Relaxed point defects in BaTaNbSe4 (Pbcm)

Each is one defect in a periodic cell, named by the atoms that it adds and removes. Nearby atoms may have rearranged, and its site needn't be the most stable one. Unless it was free, the lattice is the bulk crystal's, which may come from another functional.

One Nb vacancy (Ba16Nb15Se64Ta16, charge -1, atomic moments summing to 1.5 μB), relaxed in r2SCAN:
111
Lattice="0 0 -14.1515 12.292 0 -7.0758 0 -16.2736 0" pbc="T T T"
Se 12.274 -13.868 -21.201
Se 9.236 -13.821 -19.456
Nb 11.238 -12.182 -19.461
Ba 11.153 -8.082 -19.457
Se 9.357 -2.475 -19.458
Se 12.275 -13.868 -17.718
Ta 8.16 -12.209 -17.691
Se 12.268 -10.566 -17.671
Se 6.17 -2.433 -17.678
Se 12.28 -5.773 -17.631
Ta 10.267 -4.11 -17.614
Se 9.113 -13.865 -15.918
Nb 5.082 -12.229 -15.919
Nb 11.233 -12.248 -15.929
Se 3.079 -10.589 -15.918
Se 9.235 -10.598 -15.917
Ba 7.313 -8.174 -15.899
Se 9.303 -5.756 -15.877
Nb 7.222 -4.116 -15.931
Se 9.207 -2.471 -15.915
Ba 4.931 -0.021 -15.884
Ba 11.122 -0.046 -15.944
Se 3.175 -5.67 -15.846
Ta 2.003 -12.209 -14.153
Ta 8.142 -12.204 -14.155
Se 12.262 -10.572 -14.168
Se 6.309 -2.395 -14.221
Se 12.265 -13.859 -14.141
Se 6.108 -13.845 -14.138
Se 6.096 -10.545 -14.141
Se 6.193 -5.706 -14.129
Ta 10.285 -4.077 -14.141
Ta 4.266 -3.963 -14.122
Ba 7.295 -16.252 -12.38
Se 3.052 -13.834 -12.382
Se 9.218 -13.82 -12.381
Nb 5.062 -12.182 -12.385
Nb 11.228 -12.187 -12.385
Se 2.953 -10.557 -12.381
Se 9.103 -10.566 -12.381
Ba 11.071 -8.158 -12.387
Ba 4.747 -7.966 -12.384
Se 9.205 -5.686 -12.387
Se 2.991 -5.33 -12.385
Nb 7.238 -4.019 -12.386
Se 9.342 -2.401 -12.386
Se 3.563 -2.099 -12.38
Ba 1.201 -0.17 -12.387
Se 12.266 -13.858 -10.625
Se 6.108 -13.844 -10.627
Ta 2.004 -12.211 -10.614
Ta 8.142 -12.205 -10.612
Se 12.26 -10.57 -10.599
Se 6.094 -10.546 -10.624
Se 6.189 -5.702 -10.64
Ta 10.285 -4.076 -10.628
Ta 4.256 -3.963 -10.631
Se 0.008 -2.495 -10.588
Se 6.307 -2.402 -10.547
Nb 5.082 -12.23 -8.85
Ba 7.311 -8.171 -8.871
Se 9.301 -5.759 -8.901
Se 3.181 -5.672 -8.913
Se 3.035 -2.46 -8.862
Se 9.203 -2.466 -8.862
Ba 4.933 -0.024 -8.885
Se 2.967 -13.858 -8.842
Se 9.113 -13.865 -8.845
Nb 11.233 -12.247 -8.841
Se 3.08 -10.591 -8.843
Se 9.233 -10.599 -8.843
Ba 1.177 -8.12 -8.829
Nb 1.007 -4.116 -8.79
Nb 7.227 -4.117 -8.834
Ba 11.122 -0.045 -8.827
Ta 10.255 -4.108 -7.159
Se 6.12 -13.859 -7.065
Ta 2.009 -12.209 -7.077
Ta 8.16 -12.21 -7.076
Se 6.124 -10.566 -7.09
Se 12.267 -10.566 -7.094
Se 12.268 -5.758 -7.146
Se 6.158 -5.73 -7.066
Ta 4.133 -4.071 -7.083
Se 12.29 -2.506 -7.11
Se 0.019 -2.416 -7.067
Se 6.173 -2.431 -7.088
Se 0.019 -5.733 -7.02
Ba 1.199 -16.257 -5.311
Se 3.09 -13.818 -5.304
Nb 5.089 -12.18 -5.309
Se 2.966 -10.556 -5.307
Se 9.127 -10.552 -5.306
Ba 4.96 -8.138 -5.309
Se 3.066 -5.685 -5.306
Se 9.21 -5.689 -5.31
Nb 7.205 -4.056 -5.307
Nb 1.065 -4.041 -5.306
Se 3.186 -2.419 -5.304
Ba 7.359 -0.009 -5.307
Se 0.017 -5.735 -3.603
Se 0.017 -2.415 -3.555
Se 6.121 -13.857 -3.548
Ta 2.008 -12.207 -3.539
Se 6.124 -10.565 -3.524
Se 6.157 -5.73 -3.55
Ta 4.131 -4.071 -3.522
Se 2.967 -13.855 -1.77
Ba 1.171 -8.121 -1.786
Nb 0.997 -4.116 -1.827
Se 3.03 -2.46 -1.744

One Nb vacancy (Ba16Nb15Se64Ta16, charge -3, atomic moments summing to 1.4 μB), relaxed in r2SCAN:
111
Lattice="0 0 -14.1515 12.292 0 -7.0758 0 -16.2736 0" pbc="T T T"
Se 12.271 -13.867 -21.203
Se 9.232 -13.825 -19.457
Nb 11.235 -12.181 -19.462
Ba 11.153 -8.053 -19.459
Se 9.364 -2.475 -19.459
Se 12.271 -13.867 -17.717
Ta 8.157 -12.212 -17.691
Se 12.267 -10.562 -17.671
Se 6.18 -2.432 -17.673
Ta 10.273 -4.108 -17.601
Se 9.115 -13.867 -15.918
Nb 5.081 -12.229 -15.918
Nb 11.231 -12.245 -15.928
Se 9.226 -10.597 -15.919
Ba 7.302 -8.151 -15.882
Se 9.317 -5.775 -15.878
Se 3.197 -5.689 -15.852
Nb 7.239 -4.125 -15.926
Se 9.202 -2.462 -15.912
Ba 4.926 -0.056 -15.871
Ba 11.128 -0.078 -15.95
Ta 2.001 -12.209 -14.153
Ta 8.136 -12.204 -14.156
Se 12.262 -10.569 -14.169
Se 6.305 -2.405 -14.222
Se 12.262 -13.863 -14.142
Se 6.105 -13.85 -14.137
Se 6.088 -10.543 -14.138
Se 6.183 -5.704 -14.127
Ta 10.283 -4.078 -14.15
Ta 4.244 -3.962 -14.135
Se 3.044 -13.834 -12.382
Se 9.211 -13.821 -12.382
Nb 5.058 -12.185 -12.385
Nb 11.226 -12.187 -12.386
Se 2.956 -10.553 -12.382
Se 9.104 -10.563 -12.382
Ba 11.074 -8.13 -12.389
Ba 4.68 -7.874 -12.381
Se 9.207 -5.681 -12.384
Se 2.947 -5.283 -12.383
Nb 7.24 -4.017 -12.384
Se 9.348 -2.404 -12.384
Se 3.558 -2.074 -12.38
Ba 1.185 -0.192 -12.383
Ba 7.292 -0.007 -12.384
Se 12.263 -13.862 -10.627
Se 6.105 -13.849 -10.63
Ta 2.002 -12.21 -10.616
Ta 8.136 -12.204 -10.613
Se 12.261 -10.567 -10.6
Se 6.088 -10.543 -10.627
Se 0.004 -5.78 -10.581
Se 6.181 -5.7 -10.639
Ta 10.288 -4.076 -10.617
Ta 4.239 -3.96 -10.611
Se 0.021 -2.487 -10.607
Se 6.304 -2.407 -10.548
Nb 5.08 -12.231 -8.852
Ba 7.306 -8.147 -8.885
Se 9.316 -5.769 -8.894
Se 3.203 -5.694 -8.905
Se 9.201 -2.462 -8.861
Ba 4.931 -0.06 -8.899
Se 2.968 -13.861 -8.845
Se 9.114 -13.867 -8.847
Nb 11.23 -12.244 -8.844
Se 3.072 -10.591 -8.844
Se 9.225 -10.597 -8.844
Ba 1.175 -8.082 -8.828
Nb 1.043 -4.124 -8.792
Nb 7.238 -4.122 -8.84
Se 3.032 -2.457 -8.84
Ba 11.127 -0.076 -8.823
Ta 10.271 -4.105 -7.163
Se 6.116 -13.866 -7.068
Ta 2.006 -12.212 -7.079
Ta 8.156 -12.212 -7.077
Se 6.122 -10.564 -7.091
Se 12.266 -10.563 -7.096
Se 12.289 -5.773 -7.117
Se 6.171 -5.732 -7.063
Ta 4.141 -4.073 -7.087
Se 0.027 -2.423 -7.076
Se 6.182 -2.431 -7.09
Se 0.022 -5.728 -7.028
Se 3.084 -13.824 -5.305
Nb 5.087 -12.185 -5.31
Se 2.968 -10.558 -5.308
Se 9.126 -10.553 -5.306
Ba 4.956 -8.115 -5.311
Se 3.066 -5.682 -5.307
Se 9.215 -5.68 -5.31
Nb 7.208 -4.054 -5.304
Nb 1.058 -4.041 -5.305
Se 3.194 -2.425 -5.304
Ba 1.197 -0.014 -5.312
Ba 7.361 -0.037 -5.307
Se 0.02 -5.736 -3.593
Se 6.167 -5.735 -3.552
Se 6.117 -13.864 -3.547
Ta 2.005 -12.21 -3.54
Se 6.121 -10.563 -3.525
Ta 4.138 -4.075 -3.522
Se 0.026 -2.416 -3.546
Se 2.967 -13.859 -1.769
Se 3.072 -10.59 -1.768
Ba 1.172 -8.086 -1.784
Nb 1.025 -4.122 -1.825
Se 3.032 -2.46 -1.765
Se 0.013 -2.486 -0.014

One Nb vacancy (Ba16Nb15Se64Ta16, charge -2, atomic moments summing to 0.7 μB), relaxed in r2SCAN:
111
Lattice="0 0 -14.1515 12.292 0 -7.0758 0 -16.2736 0" pbc="T T T"
Se 12.272 -13.868 -21.2
Se 9.232 -13.824 -19.455
Nb 11.235 -12.182 -19.459
Ba 11.155 -8.068 -19.454
Se 9.352 -2.472 -19.462
Se 12.271 -13.868 -17.715
Ta 8.157 -12.21 -17.691
Se 6.122 -10.563 -17.674
Se 12.266 -10.565 -17.668
Se 6.176 -2.435 -17.679
Se 12.283 -5.795 -17.632
Ta 10.262 -4.116 -17.631
Se 9.11 -13.864 -15.917
Nb 5.08 -12.227 -15.918
Nb 11.23 -12.246 -15.926
Se 3.073 -10.588 -15.919
Se 9.229 -10.596 -15.918
Ba 7.308 -8.161 -15.882
Se 9.312 -5.762 -15.884
Se 3.19 -5.683 -15.852
Nb 7.234 -4.121 -15.93
Se 9.212 -2.473 -15.923
Ba 11.122 -0.058 -15.943
Ba 4.937 -0.033 -15.874
Ta 2 -12.209 -14.153
Ta 8.137 -12.201 -14.155
Se 12.26 -10.571 -14.166
Se 6.309 -2.401 -14.226
Se 12.262 -13.861 -14.138
Se 6.105 -13.844 -14.137
Se 6.088 -10.542 -14.137
Se 6.18 -5.696 -14.129
Ta 10.288 -4.079 -14.146
Ta 4.245 -3.951 -14.147
Ba 7.295 -16.266 -12.384
Se 3.043 -13.835 -12.382
Se 9.212 -13.819 -12.382
Nb 5.056 -12.184 -12.385
Nb 11.225 -12.186 -12.383
Se 2.952 -10.555 -12.381
Se 9.102 -10.563 -12.38
Ba 11.073 -8.143 -12.38
Ba 4.692 -7.909 -12.383
Se 9.207 -5.684 -12.388
Se 2.965 -5.287 -12.382
Nb 7.242 -4.016 -12.384
Se 9.35 -2.403 -12.387
Se 3.579 -2.064 -12.383
Ba 1.188 -0.19 -12.381
Se 12.263 -13.861 -10.624
Se 6.106 -13.847 -10.63
Ta 2.001 -12.212 -10.614
Ta 8.137 -12.204 -10.612
Se 12.259 -10.569 -10.596
Se 6.087 -10.544 -10.627
Se 6.191 -5.702 -10.645
Ta 10.286 -4.079 -10.622
Ta 4.263 -3.955 -10.637
Se 0.014 -2.49 -10.596
Se 6.319 -2.401 -10.545
Nb 5.081 -12.232 -8.851
Ba 7.31 -8.163 -8.883
Se 9.315 -5.768 -8.895
Se 3.193 -5.676 -8.923
Se 3.037 -2.462 -8.861
Se 9.209 -2.467 -8.858
Ba 4.932 -0.038 -8.895
Se 2.966 -13.86 -8.842
Se 9.113 -13.868 -8.846
Nb 11.231 -12.247 -8.841
Se 3.076 -10.593 -8.844
Se 9.229 -10.599 -8.843
Ba 1.179 -8.106 -8.823
Nb 1.016 -4.121 -8.789
Nb 7.238 -4.123 -8.839
Ba 11.131 -0.066 -8.815
Se 6.117 -13.863 -7.066
Ta 2.006 -12.21 -7.076
Ta 8.157 -12.213 -7.076
Se 6.123 -10.565 -7.091
Se 12.264 -10.565 -7.093
Se 12.285 -5.765 -7.12
Se 6.162 -5.735 -7.07
Ta 4.138 -4.075 -7.089
Ta 10.266 -4.11 -7.15
Se 0.024 -2.419 -7.071
Se 6.177 -2.433 -7.094
Se 0.021 -5.735 -7.021
Se 3.086 -13.82 -5.304
Nb 5.087 -12.181 -5.309
Se 2.966 -10.555 -5.307
Se 9.126 -10.553 -5.307
Ba 4.965 -8.128 -5.307
Se 3.066 -5.687 -5.312
Se 9.202 -5.697 -5.316
Nb 7.205 -4.058 -5.312
Nb 1.064 -4.043 -5.308
Se 3.19 -2.424 -5.311
Ba 1.197 0 -5.306
Ba 7.356 -0.023 -5.308
Se 0.025 -5.731 -3.592
Se 6.162 -5.732 -3.55
Se 6.118 -13.859 -3.547
Ta 2.006 -12.208 -3.539
Ta 4.134 -4.074 -3.526
Se 0.025 -2.423 -3.544
Se 2.966 -13.857 -1.769
Ba 1.164 -8.103 -1.777
Nb 1.026 -4.119 -1.812
Se 3.035 -2.449 -1.769
Se 0.012 -2.504 -0.009

One Nb vacancy (Ba16Nb15Se64Ta16, charge -4, atomic moments summing to 0.8 μB), relaxed in r2SCAN:
111
Lattice="0 0 -14.1515 12.292 0 -7.0758 0 -16.2736 0" pbc="T T T"
Se 12.272 -13.868 -21.2
Se 9.23 -13.827 -19.457
Nb 11.235 -12.181 -19.461
Ba 11.155 -8.037 -19.457
Se 9.347 -2.464 -19.459
Se 12.273 -13.869 -17.721
Ta 8.158 -12.212 -17.691
Se 12.268 -10.562 -17.671
Se 6.175 -2.434 -17.67
Ta 10.259 -4.111 -17.646
Ba 11.125 -0.099 -15.964
Se 9.117 -13.869 -15.92
Nb 5.082 -12.228 -15.916
Nb 11.231 -12.247 -15.93
Se 9.226 -10.598 -15.919
Ba 7.312 -8.14 -15.883
Se 9.331 -5.776 -15.899
Nb 7.249 -4.132 -15.924
Se 9.209 -2.474 -15.928
Ba 4.929 -0.065 -15.861
Se 3.196 -5.682 -15.839
Ta 2.002 -12.208 -14.152
Ta 8.137 -12.205 -14.157
Se 12.261 -10.57 -14.17
Ta 10.283 -4.083 -14.155
Se 0.017 -2.503 -14.153
Se 6.326 -2.403 -14.231
Se 6.107 -13.85 -14.136
Se 12.261 -13.867 -14.145
Se 6.09 -10.54 -14.136
Se 6.185 -5.708 -14.129
Ta 4.261 -3.95 -14.137
Se 3.043 -13.836 -12.383
Se 9.211 -13.822 -12.382
Nb 5.059 -12.185 -12.386
Nb 11.228 -12.19 -12.385
Se 2.958 -10.552 -12.381
Se 9.106 -10.565 -12.382
Ba 11.069 -8.126 -12.388
Ba 4.648 -7.844 -12.382
Se 9.207 -5.682 -12.383
Se 2.942 -5.239 -12.384
Nb 7.24 -4.018 -12.387
Se 9.352 -2.413 -12.384
Se 3.608 -2.026 -12.379
Ba 1.185 -0.214 -12.386
Ba 7.301 -0.017 -12.382
Se 6.106 -13.85 -10.632
Se 12.263 -13.866 -10.623
Ta 2.003 -12.211 -10.617
Ta 8.137 -12.205 -10.612
Se 12.26 -10.568 -10.598
Se 6.089 -10.542 -10.628
Se 0.012 -5.787 -10.585
Se 6.181 -5.699 -10.639
Ta 10.289 -4.08 -10.607
Ta 4.249 -3.947 -10.608
Se 0.032 -2.502 -10.624
Se 6.323 -2.409 -10.54
Nb 5.08 -12.23 -8.853
Ba 7.309 -8.136 -8.888
Se 9.328 -5.777 -8.878
Se 3.203 -5.687 -8.914
Ba 4.934 -0.07 -8.907
Se 2.97 -13.863 -8.846
Se 9.116 -13.868 -8.845
Nb 11.23 -12.245 -8.842
Se 3.071 -10.591 -8.845
Se 9.224 -10.598 -8.843
Ba 1.173 -8.072 -8.83
Nb 1.036 -4.127 -8.796
Nb 7.25 -4.13 -8.841
Se 3.024 -2.453 -8.841
Se 9.204 -2.464 -8.849
Ba 11.126 -0.093 -8.805
Se 6.114 -13.866 -7.069
Ta 2.006 -12.213 -7.079
Ta 8.156 -12.213 -7.076
Se 6.123 -10.563 -7.092
Se 12.266 -10.561 -7.095
Se 12.289 -5.778 -7.12
Se 6.16 -5.731 -7.063
Ta 4.131 -4.071 -7.088
Ta 10.252 -4.106 -7.129
Se 0.023 -2.425 -7.078
Se 6.177 -2.431 -7.093
Se 0.024 -5.73 -7.025
Se 3.083 -13.826 -5.305
Nb 5.085 -12.184 -5.31
Se 2.968 -10.557 -5.308
Se 9.127 -10.552 -5.306
Ba 4.96 -8.107 -5.312
Se 3.062 -5.682 -5.304
Se 9.186 -5.701 -5.312
Nb 7.208 -4.051 -5.306
Nb 1.057 -4.04 -5.303
Se 3.192 -2.422 -5.303
Ba 1.19 -0.019 -5.316
Ba 7.349 -0.043 -5.305
Se 0.022 -5.74 -3.596
Se 6.156 -5.733 -3.552
Se 6.115 -13.864 -3.545
Ta 2.005 -12.211 -3.54
Se 6.122 -10.561 -3.524
Ta 4.128 -4.072 -3.516
Se 0.021 -2.414 -3.544
Se 2.969 -13.858 -1.769
Se 3.071 -10.589 -1.768
Ba 1.171 -8.077 -1.78
Nb 1.015 -4.124 -1.822
Se 3.022 -2.455 -1.758

One Se vacancy (Ba16Nb16Se63Ta16, charge -2), relaxed in r2SCAN:
111
Lattice="0 0 -14.1515 12.292 0 -7.0758 0 -16.2736 0" pbc="T T T"
Se 9.272 -13.809 -19.457
Nb 11.267 -12.149 -19.462
Ba 11.093 -8.11 -19.457
Se 9.278 -2.423 -19.466
Ta 8.183 -12.199 -17.691
Se 6.139 -10.553 -17.683
Ta 10.221 -4.079 -17.699
Se 12.206 -5.796 -17.631
Ba 11.195 -0.021 -16.137
Nb 11.266 -12.227 -15.951
Ba 4.98 -0.013 -15.975
Se 9.156 -13.861 -15.93
Nb 5.109 -12.232 -15.925
Se 3.114 -10.583 -15.928
Se 9.249 -10.583 -15.917
Ba 7.312 -8.124 -15.924
Se 3.165 -5.664 -15.854
Se 9.257 -5.689 -15.905
Nb 7.158 -4.051 -15.903
Se 9.184 -2.417 -15.929
Se 3.01 -2.408 -15.745
Se 12.277 -13.857 -14.174
Ta 8.18 -12.213 -14.159
Se 6.142 -10.569 -14.157
Se 12.284 -10.561 -14.167
Ta 10.254 -4.042 -14.16
Se 6.135 -13.86 -14.145
Se 0.037 -13.831 -14.083
Ta 2.042 -12.193 -14.149
Se 6.117 -5.68 -14.139
Se 0.007 -2.48 -14.081
Se 6.089 -2.378 -14.107
Ta 4.08 -4.056 -13.941
Ba 7.365 -16.261 -12.385
Se 3.054 -13.856 -12.382
Se 9.254 -13.819 -12.38
Nb 5.088 -12.198 -12.386
Nb 11.259 -12.186 -12.386
Se 3.007 -10.55 -12.383
Se 9.138 -10.566 -12.382
Ba 4.967 -8.088 -12.388
Ba 11.094 -8.107 -12.387
Se 2.944 -5.784 -12.382
Se 9.184 -5.665 -12.393
Nb 0.906 -4.242 -12.402
Nb 7.18 -4.015 -12.381
Se 9.315 -2.399 -12.387
Ba 2.24 -0.932 -12.397
Ta 4.102 -4.056 -10.822
Se 0.038 -13.831 -10.685
Se 0.007 -2.484 -10.702
Se 6.103 -2.378 -10.656
Se 6.136 -13.859 -10.623
Se 12.277 -13.855 -10.593
Ta 2.043 -12.192 -10.62
Ta 8.181 -12.211 -10.609
Se 6.14 -10.567 -10.61
Se 12.283 -10.56 -10.6
Se 0.014 -10.533 -10.602
Se 6.126 -5.685 -10.631
Ta 10.252 -4.047 -10.613
Se 12.29 -2.402 -10.559
Se 3.016 -2.413 -9.033
Se 2.99 -13.851 -8.853
Se 3.168 -5.662 -8.92
Se 9.257 -5.695 -8.871
Nb 1.019 -4.099 -8.9
Nb 7.161 -4.056 -8.861
Se 9.183 -2.423 -8.852
Se 9.155 -13.857 -8.834
Nb 5.108 -12.231 -8.846
Nb 11.265 -12.225 -8.819
Se 3.113 -10.582 -8.834
Se 9.251 -10.581 -8.844
Ba 1.218 -8.117 -8.824
Ba 7.311 -8.129 -8.844
Ba 4.973 -0.014 -8.8
Ba 11.188 -0.021 -8.634
Se 6.146 -13.841 -7.061
Ta 2.027 -12.208 -7.082
Ta 8.182 -12.198 -7.076
Se 6.138 -10.553 -7.082
Se 12.196 -5.803 -7.147
Se 0.008 -5.678 -7.064
Se 6.096 -5.67 -7.084
Ta 10.224 -4.08 -7.078
Ta 4.082 -4.009 -7.12
Se 0.004 -2.397 -7.139
Se 6.138 -2.394 -7.09
Ba 7.353 -16.25 -5.313
Ba 1.102 -16.248 -5.304
Se 3.091 -13.831 -5.306
Nb 5.098 -12.176 -5.31
Se 2.981 -10.557 -5.306
Se 9.128 -10.543 -5.305
Ba 4.936 -8.09 -5.304
Se 9.125 -5.7 -5.314
Se 3.041 -5.615 -5.314
Nb 1.031 -3.99 -5.309
Nb 7.154 -4.026 -5.31
Se 3.138 -2.358 -5.312
Se 6.147 -13.842 -3.557
Se 0.008 -5.681 -3.562
Ta 2.027 -12.208 -3.535
Se 6.097 -5.665 -3.534
Ta 4.076 -4.009 -3.498
Se 6.135 -2.395 -3.53
Se 2.991 -13.853 -1.76
Ba 1.218 -8.121 -1.797
Nb 1.013 -4.103 -1.717
Se 0.015 -10.532 -0.011

One Se vacancy (Ba16Nb16Se63Ta16, charge -1, atomic moments summing to 0.7 μB), relaxed in r2SCAN:
111
Lattice="0 0 -14.1515 12.292 0 -7.0758 0 -16.2736 0" pbc="T T T"
Se 9.272 -13.803 -19.457
Nb 11.266 -12.148 -19.462
Ba 11.094 -8.122 -19.46
Se 9.284 -2.422 -19.464
Ta 8.183 -12.195 -17.692
Se 6.138 -10.552 -17.681
Ta 10.227 -4.073 -17.695
Se 12.218 -5.783 -17.64
Ba 11.186 -0.001 -16.114
Ba 4.983 -16.268 -15.998
Nb 11.265 -12.229 -15.951
Se 9.152 -13.858 -15.932
Nb 5.108 -12.235 -15.926
Se 3.115 -10.587 -15.924
Se 9.252 -10.585 -15.915
Ba 7.315 -8.138 -15.922
Se 3.162 -5.674 -15.881
Se 9.255 -5.685 -15.906
Nb 7.152 -4.047 -15.9
Se 9.182 -2.415 -15.927
Se 3.02 -2.412 -15.763
Se 12.277 -13.852 -14.171
Ta 8.179 -12.215 -14.158
Se 6.14 -10.577 -14.155
Se 12.282 -10.561 -14.167
Ta 10.251 -4.039 -14.16
Se 6.136 -13.866 -14.15
Se 0.033 -13.835 -14.081
Ta 2.04 -12.198 -14.149
Se 6.113 -5.688 -14.143
Se 0.008 -2.465 -14.092
Se 6.06 -2.382 -14.104
Ta 4.065 -4.088 -13.983
Ba 7.372 -16.246 -12.385
Se 3.049 -13.866 -12.382
Se 9.259 -13.818 -12.381
Nb 5.088 -12.21 -12.386
Nb 11.258 -12.183 -12.386
Se 3.007 -10.562 -12.383
Se 9.134 -10.566 -12.382
Ba 4.969 -8.116 -12.385
Ba 11.089 -8.113 -12.386
Se 2.953 -5.796 -12.387
Se 9.177 -5.658 -12.391
Nb 0.943 -4.213 -12.391
Nb 7.156 -4.018 -12.384
Se 9.297 -2.404 -12.387
Ba 2.287 -0.943 -12.389
Ta 4.073 -4.087 -10.787
Se 0.034 -13.834 -10.686
Se 0.01 -2.465 -10.687
Se 6.065 -2.382 -10.665
Se 6.137 -13.865 -10.618
Se 12.277 -13.85 -10.597
Ta 2.04 -12.198 -10.62
Ta 8.18 -12.215 -10.61
Se 6.14 -10.577 -10.611
Se 12.281 -10.56 -10.6
Se 0.014 -10.535 -10.602
Se 6.118 -5.69 -10.629
Ta 10.248 -4.042 -10.613
Se 12.288 -2.397 -10.566
Se 3.022 -2.414 -9.016
Se 2.987 -13.854 -8.851
Se 3.162 -5.673 -8.895
Se 9.253 -5.688 -8.87
Nb 1.029 -4.088 -8.889
Nb 7.153 -4.049 -8.866
Se 9.18 -2.417 -8.852
Ba 4.98 -16.268 -8.774
Se 9.151 -13.858 -8.832
Nb 5.107 -12.235 -8.845
Nb 11.264 -12.228 -8.82
Se 3.115 -10.586 -8.838
Se 9.252 -10.584 -8.847
Ba 1.218 -8.136 -8.818
Ba 7.314 -8.14 -8.846
Ba 11.184 -0.001 -8.658
Se 6.148 -13.836 -7.054
Ta 2.027 -12.205 -7.082
Ta 8.182 -12.195 -7.076
Se 6.138 -10.553 -7.085
Se 12.213 -5.784 -7.136
Se 0.004 -5.677 -7.064
Se 6.105 -5.666 -7.085
Ta 10.226 -4.074 -7.079
Ta 4.086 -4.009 -7.111
Se -0.001 -2.393 -7.131
Se 6.14 -2.393 -7.086
Ba 1.109 -16.238 -5.307
Ba 7.365 -16.24 -5.309
Se 3.093 -13.825 -5.306
Nb 5.097 -12.17 -5.31
Se 2.979 -10.552 -5.307
Se 9.128 -10.541 -5.306
Ba 4.944 -8.098 -5.308
Se 9.137 -5.692 -5.313
Se 3.041 -5.617 -5.313
Nb 1.03 -3.99 -5.309
Nb 7.16 -4.025 -5.309
Se 3.137 -2.359 -5.312
Se 6.149 -13.835 -3.562
Se 0.004 -5.678 -3.56
Ta 2.027 -12.205 -3.536
Se 6.106 -5.665 -3.535
Ta 4.084 -4.009 -3.507
Se 6.139 -2.395 -3.533
Se 2.987 -13.854 -1.763
Ba 1.217 -8.137 -1.802
Nb 1.028 -4.09 -1.729
Se 0.014 -10.535 -0.013

One Se vacancy (Ba16Nb16Se63Ta16, charge -3, atomic moments summing to 0.4 μB), loosely relaxed in r2SCAN:
111
Lattice="0 0 -14.1515 12.292 0 -7.0758 0 -16.2736 0" pbc="T T T"
Se 9.258 -13.798 -19.456
Nb 11.25 -12.131 -19.46
Ba 11.089 -8.1 -19.46
Se 9.289 -2.41 -19.468
Ta 8.174 -12.189 -17.687
Se 12.29 -10.515 -17.675
Ta 10.236 -4.067 -17.698
Se 6.138 -2.391 -17.671
Se 12.198 -5.802 -17.623
Ba 11.214 -0.018 -16.166
Ba 4.973 -16.268 -15.918
Se 9.149 -13.855 -15.927
Nb 5.101 -12.223 -15.924
Nb 11.256 -12.216 -15.948
Se 3.106 -10.575 -15.925
Se 9.246 -10.573 -15.916
Ba 7.319 -8.126 -15.94
Se 3.172 -5.697 -15.883
Se 9.269 -5.685 -15.909
Nb 7.169 -4.061 -15.9
Se 9.185 -2.409 -15.928
Se 3.037 -2.443 -15.726
Se 12.268 -13.851 -14.172
Ta 8.174 -12.197 -14.159
Se 6.134 -10.557 -14.16
Se 12.273 -10.553 -14.162
Ta 10.256 -4.036 -14.159
Se 0.025 -13.811 -14.078
Se 6.128 -13.84 -14.138
Ta 2.03 -12.177 -14.139
Se 6.154 -5.717 -14.144
Se 0.039 -2.481 -14.065
Se 6.07 -2.41 -14.098
Ta 4.113 -4.133 -13.936
Ba 7.286 -16.259 -12.383
Se 3.028 -13.843 -12.376
Se 9.238 -13.812 -12.379
Nb 5.064 -12.182 -12.385
Nb 11.245 -12.18 -12.384
Se 9.129 -10.553 -12.38
Se 2.99 -10.527 -12.381
Ba 4.977 -8.093 -12.389
Ba 11.094 -8.108 -12.382
Se 2.925 -5.848 -12.39
Se 9.2 -5.664 -12.392
Nb 0.91 -4.268 -12.39
Nb 7.187 -4.036 -12.384
Se 9.305 -2.393 -12.386
Ba 2.538 -1.051 -12.426
Ta 4.117 -4.128 -10.844
Se 0.026 -13.807 -10.685
Se 0.042 -2.478 -10.713
Se 6.076 -2.412 -10.669
Se 12.267 -13.851 -10.59
Se 6.127 -13.837 -10.625
Ta 2.03 -12.173 -10.623
Ta 8.173 -12.196 -10.607
Se 6.131 -10.554 -10.607
Se 12.274 -10.555 -10.6
Se 6.153 -5.72 -10.632
Ta 10.255 -4.042 -10.614
Se 3.034 -2.452 -9.058
Se 2.976 -13.836 -8.855
Se 3.169 -5.692 -8.902
Se 9.267 -5.695 -8.868
Nb 1.016 -4.109 -8.899
Nb 7.169 -4.07 -8.869
Se 9.182 -2.419 -8.853
Ba 4.951 -0.001 -8.866
Se 9.147 -13.852 -8.833
Nb 5.098 -12.219 -8.844
Nb 11.255 -12.216 -8.818
Se 3.105 -10.57 -8.83
Se 9.245 -10.572 -8.842
Ba 1.205 -8.117 -8.818
Ba 7.311 -8.131 -8.832
Ba 11.202 -0.02 -8.601
Se 12.195 -5.808 -7.152
Se 6.136 -13.838 -7.066
Ta 2.016 -12.198 -7.078
Ta 8.172 -12.188 -7.077
Se 6.126 -10.545 -7.079
Se 0.007 -5.676 -7.056
Se 6.107 -5.668 -7.08
Ta 10.238 -4.072 -7.081
Ta 4.087 -4.016 -7.122
Se 0.009 -2.393 -7.143
Se 6.137 -2.393 -7.111
Ba 7.333 -16.251 -5.318
Ba 1.093 -16.245 -5.305
Se 3.081 -13.824 -5.304
Nb 5.09 -12.172 -5.31
Se 2.974 -10.549 -5.302
Se 9.113 -10.529 -5.304
Ba 4.93 -8.084 -5.305
Se 9.132 -5.684 -5.314
Se 3.04 -5.614 -5.316
Nb 1.036 -3.984 -5.307
Nb 7.16 -4.014 -5.314
Se 3.143 -2.356 -5.315
Se 6.141 -13.839 -3.554
Se 0.01 -5.678 -3.564
Ta 2.018 -12.201 -3.532
Se 6.126 -10.546 -3.531
Se 6.11 -5.662 -3.543
Ta 4.085 -4.015 -3.502
Se 0.008 -2.397 -3.473
Se 2.98 -13.842 -1.752
Ba 1.208 -8.122 -1.798
Nb 1.023 -4.112 -1.715
Se 0.001 -10.518 -0.012
